Relaxed surfaces of In2S2Te (I41md)

Miller indices refer to the conventional cell with roughly a = 7.6 Å, c = 10.8 Å. A slab's termination, or an adsorbate's site, needn't be the most stable one. Unless it was free, the lattice is the bulk crystal's, which may come from another functional.

A (101) slab (12 In, 12 S and 6 Te atoms), relaxed in r2SCAN+rVV10 with the first 13 atoms held:
30
Lattice="7.5299 0 0 -3.765 6.6346 0 0 0 32.2849" pbc="T T F"
S 0 5.79 11.805
Te 3.765 3.721 12.715
In 3.765 1.07 13.37
S 1.924 0.313 14.939
S 5.606 0.313 14.939
S 0 3.607 14.973
In 0 5.751 16.204
In 1.721 2.342 16.337
In 5.809 2.342 16.337
Te 3.765 3.833 17.365
S 0 1.517 18.005
Te 0 6.082 18.915
In 0 3.432 19.57
In 3.765 5.704 6.976
S -1.925 4.606 8.723
S 1.925 4.606 8.723
S 3.765 1.266 8.801
In 3.765 3.466 9.947
In -1.725 6.593 10.128
In 1.725 6.593 10.128
Te 0 1.447 11.179
S 1.849 2.583 21.125
S 5.681 2.583 21.125
S 3.765 5.861 21.429
In 0 1.477 22.411
In -2.212 4.37 22.781
In 2.212 4.37 22.781
Te 0 5.025 24.366
S 3.765 3.654 24.492
Te 0 2.325 25.061

A (110) slab (12 In, 12 S and 6 Te atoms), relaxed in r2SCAN+rVV10 with the first 14 atoms held:
30
Lattice="7.6284 0 0 -0.1957 7.6259 0 0 0 30.5415" pbc="T T F"
In 4.708 4.864 12.494
S 2.844 6.482 12.638
S 6.658 6.482 12.579
In 0.894 4.864 12.723
Te 4.996 2.565 13.94
S 1.026 4.617 15.242
In 2.593 6.607 15.157
S 1.124 0.804 15.3
In 2.691 2.794 15.385
Te 4.899 6.378 16.602
In 0.992 1.051 17.819
S 2.942 2.669 17.904
In 4.806 1.051 18.047
S 6.756 2.669 17.962
S 0.037 3.113 7.198
In 0.024 0.785 7.563
Te 1.15 6.307 8.574
S 5.488 0.801 9.002
In 6.675 3.014 9.511
S 4.848 4.625 9.948
In 6.464 6.564 10.096
Te 1.049 2.537 11.363
Te 0.952 6.35 19.178
In 6.562 2.751 20.445
S 4.946 0.812 20.593
In 6.577 6.827 21.031
S 5.39 4.614 21.54
Te 1.248 2.494 21.968
In -0.074 4.598 22.978
S -0.061 6.926 23.343

A (101) slab (24 In, 24 S and 12 Te atoms), relaxed in r2SCAN+rVV10 with the first 28 atoms held:
60
Lattice="7.6284 0 0 -0.1957 13.0978 0 0 0 32.9401" pbc="T T F"
Te 5.192 1.383 11.82
Te 1.28 7.931 11.82
S 5.036 5.8 12.46
S 1.124 12.349 12.46
Te 1.378 3.547 13.37
Te 5.094 10.096 13.37
In 6.701 4.855 14.025
In 2.789 11.404 14.025
S 3.235 0.281 15.594
S 7.049 0.329 15.628
S 5.134 3.627 15.594
S 6.952 6.83 15.594
S 3.137 6.877 15.628
S 1.222 10.176 15.594
In 5.002 5.819 16.86
In 1.09 12.368 16.86
In 6.799 2.45 16.993
In 1.188 6.005 16.993
In 2.887 8.999 16.993
In 4.904 12.554 16.993
Te 1.476 3.492 18.02
Te 5.192 10.04 18.02
S 5.232 1.36 18.66
S 1.32 7.909 18.66
Te 5.29 5.656 19.57
Te 1.378 12.205 19.57
In 6.896 0.415 20.225
In 2.984 6.964 20.225
Te 5.045 1.464 6.646
In 6.682 9.261 7.516
In 3.172 2.502 8.059
S 3.068 4.667 9.344
S 1.267 1.514 9.358
S 6.881 4.776 9.442
S 4.956 8.062 9.369
S 2.946 11.283 9.443
S 6.757 11.295 9.404
In 1.114 3.698 10.642
In 4.867 10.218 10.61
In 2.902 0.29 10.798
In 4.937 3.904 10.806
In 6.587 6.935 10.782
In 0.954 10.439 10.777
S 6.933 2.525 21.673
S 4.906 12.402 21.69
S 1.345 5.781 21.789
S 3.18 8.999 21.77
S 2.977 2.566 21.911
S 6.712 9.294 21.966
In 1.05 8.084 22.619
In 4.959 1.521 22.858
In 0.995 2.144 23.436
In 2.97 4.685 23.412
In 4.877 8.183 23.467
In 6.056 11.214 23.521
Te 5.475 5.59 23.941
Te 0.083 12.966 24.998
S 1.517 3.774 25.139
S 4.797 9.948 25.138
Te 5.558 1.247 25.551

A (112) slab (12 In, 12 S and 6 Te atoms), relaxed in r2SCAN+rVV10 with the first 16 atoms held:
30
Lattice="7.6284 0 0 0 10.6489 0 0 0 26.0078" pbc="T T F"
In 2.887 3.879 10.983
In 6.701 9.432 10.983
S 6.952 1.302 11.109
S 3.137 1.36 11.109
Te 5.192 5.324 11.212
Te 1.378 7.987 11.212
In 5.002 1.217 12.726
In 1.188 1.445 12.726
S 1.32 3.964 12.973
S 5.134 9.347 12.973
In 2.984 4.107 14.796
In 6.799 9.204 14.796
S 3.235 6.627 14.922
S 7.049 6.685 14.922
Te 1.476 0 15.025
Te 5.29 2.662 15.025
In 3.226 3.892 7.191
In 7.04 9.419 7.191
S 3.025 6.633 7.353
S 6.84 6.678 7.353
In 1.091 6.431 8.912
In 4.905 6.88 8.912
S 1.253 3.96 9.19
S 5.067 9.351 9.19
In 5.121 6.634 16.518
In 1.307 6.677 16.518
S 2.011 4.313 17.252
S 5.825 8.999 17.252
Te 4.063 4.915 18.441
Te 0.248 8.396 18.441

A (103) slab (16 In, 16 S and 8 Te atoms), relaxed in r2SCAN+rVV10 with the first 14 atoms held:
40
Lattice="7.5299 0 0 -3.765 12.5466 0 0 0 28.0241" pbc="T T F"
S 0 12.289 12.106
In 3.765 4.096 12.737
In -1.721 10.515 12.667
In 1.721 10.515 12.667
Te 3.765 6.725 13.477
S 1.924 2.663 13.727
S 5.606 2.663 13.727
S 0 8.973 13.709
In 3.765 0.997 14.236
Te 3.765 11.303 14.297
S 0 5.51 15.384
In 1.721 3.736 15.945
In 5.809 3.736 15.945
In 0 9.864 16.016
S 2.017 3.433 7.077
S 5.513 3.433 7.077
In 0 2.456 7.841
S 3.765 6.53 8.749
In 2.088 4.654 9.184
In 5.442 4.654 9.184
In 3.765 11.112 9.93
Te 0 1.195 10.353
S 3.765 3.232 10.448
S -1.957 9.478 10.393
S 1.957 9.478 10.393
Te 0 5.337 10.835
In 3.765 7.695 10.921
Te 0 12.493 16.742
S 0 2.199 16.934
S -1.864 8.46 16.901
S 1.864 8.46 16.901
In 0 6.846 17.436
Te 3.765 4.654 17.494
S 3.765 11.253 18.878
In -2.246 9.307 19.221
In 2.246 9.307 19.221
In 0 1.469 19.528
Te 0 6.222 20.124
S 3.765 7.725 20.25
Te 0 8.893 20.855

A (110) slab (24 In, 24 S and 12 Te atoms), relaxed in r2SCAN+rVV10 with the first 28 atoms held:
60
Lattice="7.6284 0 0 -0.3913 15.2517 0 0 0 30.5415" pbc="T T F"
In 4.708 4.864 12.494
In 4.513 12.49 12.494
S 2.844 6.482 12.638
S 6.658 6.482 12.579
S 2.648 14.107 12.638
S 6.462 14.107 12.579
In 0.894 4.864 12.723
In 0.699 12.49 12.723
Te 4.996 2.565 13.94
Te 4.801 10.191 13.94
S 1.026 4.617 15.242
In 2.593 6.607 15.157
S 0.831 12.243 15.242
In 2.398 14.233 15.157
S 1.124 0.804 15.3
S 0.928 8.43 15.3
In 2.691 2.794 15.385
In 2.495 10.42 15.385
Te 4.899 6.378 16.602
Te 4.703 14.004 16.602
In 0.992 1.051 17.819
In 0.796 8.677 17.819
S 2.942 2.669 17.904
S 2.746 10.294 17.904
In 4.806 1.051 18.047
S 6.756 2.669 17.962
In 4.611 8.677 18.047
S 6.56 10.294 17.962
S 2.923 2.814 7.143
S 7.025 2.636 7.356
In 1.386 1.195 7.978
In 4.842 2.386 8.554
Te 1.167 6.539 8.826
Te 0.761 13.911 8.757
In 0.206 4.04 9.28
S 4.694 8.476 9.534
S 5.234 4.533 9.973
S 4.598 12.236 9.976
S 4.553 0.627 10.129
In 6.394 6.871 10.064
In 6.04 14.384 10.073
In 6.023 10.283 10.291
Te 0.925 10.191 11.245
Te 1.147 2.485 11.372
Te 1.046 6.295 19.164
Te 0.826 14.001 19.292
In 5.926 14.096 20.251
S 4.455 4.442 20.413
In 6.334 2.947 20.465
In 6.296 10.684 20.48
S 4.893 0.796 20.566
S 5.13 8.349 20.571
S 4.598 12.289 21.012
In 0.1 7.849 21.253
Te 1.079 10.344 21.696
Te 1.052 2.474 21.79
In 4.742 6.197 21.992
In 1.287 5.009 22.571
S 6.927 6.454 23.186
S 2.827 6.623 23.409

A (211) slab (48 In, 48 S and 24 Te atoms), relaxed in r2SCAN+rVV10 with the first 39 atoms held:
120
Lattice="16.8374 0 0 -1.6837 17.1492 0 0 0 27.1948" pbc="T T F"
In 9.333 3.171 11.269
In 14.384 8.887 11.269
In 2.598 14.604 11.269
S 11.749 3.126 12.032
S -0.037 8.843 12.032
S 5.014 14.559 12.032
In 11.93 0.745 12.672
In 0.144 6.461 12.672
In 5.195 12.178 12.672
Te 1.684 1.894 13.274
Te 6.735 7.61 13.274
Te 11.786 13.327 13.274
S 14.293 0.748 13.589
S 8.455 3.612 13.606
S 2.507 6.464 13.589
S 13.507 9.328 13.606
S 7.558 12.181 13.589
S 1.72 15.044 13.606
S 5.911 0.77 13.659
S 10.963 6.486 13.659
S -0.823 12.202 13.659
Te 15.154 5 14.078
Te 3.367 10.717 14.078
Te 8.419 16.433 14.078
In 10.872 4.078 14.212
In -0.914 9.794 14.212
In 4.137 15.511 14.212
In 8.274 1.283 14.418
In 13.326 7 14.418
In 1.539 12.716 14.418
In 2.598 4.163 14.487
In 7.649 9.879 14.487
In 12.7 15.596 14.487
S 5.014 4.118 15.25
S 10.066 9.835 15.25
S 15.117 15.551 15.25
In 5.195 1.737 15.89
In 10.247 7.453 15.89
In 15.298 13.17 15.89
S 5.19 1.086 6.767
S 10.241 6.802 6.767
S 15.292 12.519 6.767
In 16.499 2.025 7.525
S 6.794 4.679 7.499
In 4.713 7.742 7.525
S 11.845 10.395 7.499
In 9.764 13.458 7.525
S 0.059 16.111 7.499
Te 10.113 2.118 7.618
Te 15.164 7.835 7.618
Te 3.378 13.551 7.618
In 9.346 4.789 7.772
In 14.398 10.505 7.772
In 2.611 16.222 7.772
In 5.881 2.577 8.548
In 10.932 8.293 8.548
In -0.854 14.01 8.548
S 1.973 2.362 9.006
S 7.024 8.078 9.006
S 12.075 13.795 9.006
Te 8.35 1.23 9.541
Te 13.401 6.947 9.541
Te 1.615 12.663 9.541
In 1.878 0.079 9.817
In 6.929 5.796 9.817
In 11.98 11.512 9.817
S 15.307 2.399 10.066
S 3.52 8.116 10.066
S 8.572 13.832 10.066
S 9.367 5.418 10.246
S 14.418 11.135 10.246
S 2.632 16.851 10.246
S 0.77 5.495 10.416
S 5.821 11.212 10.416
S 10.872 16.928 10.416
In 0.656 3.091 11.046
In 5.707 8.807 11.046
In 10.758 14.524 11.046
Te 5.182 3.981 11.056
Te 10.234 9.697 11.056
Te 15.285 15.414 11.056
In 14.907 0.281 11.188
In 3.12 5.997 11.188
In 8.172 11.714 11.188
Te 11.943 2.814 16.347
Te 0.157 8.531 16.347
Te 5.208 14.247 16.347
S 15.717 1.949 16.469
S 3.931 7.665 16.469
S 8.982 13.382 16.469
S 7.59 1.601 16.799
S 12.641 7.318 16.799
S 0.855 13.034 16.799
Te 3.243 0.209 16.936
S 1.857 4.384 16.889
Te 8.295 5.926 16.936
S 6.908 10.101 16.889
Te 13.346 11.642 16.936
S 11.959 15.817 16.889
In 13.335 4.954 17.286
In 1.549 10.67 17.286
In 6.6 16.386 17.286
In 4.264 5.478 17.376
In 9.315 11.194 17.376
In 14.366 16.91 17.376
In -0.283 3.404 18.22
In 4.769 9.12 18.22
In 9.82 14.837 18.22
In 2.896 2.459 18.555
In 7.947 8.176 18.555
In 12.998 13.892 18.555
S 15.122 5.288 18.777
S 3.336 11.004 18.777
S 8.387 16.721 18.777
Te 5.13 3.883 19.367
Te 10.181 9.6 19.367
Te 15.232 15.316 19.367
S 0.954 2.335 19.982
S 6.005 8.052 19.982
S 11.057 13.768 19.982
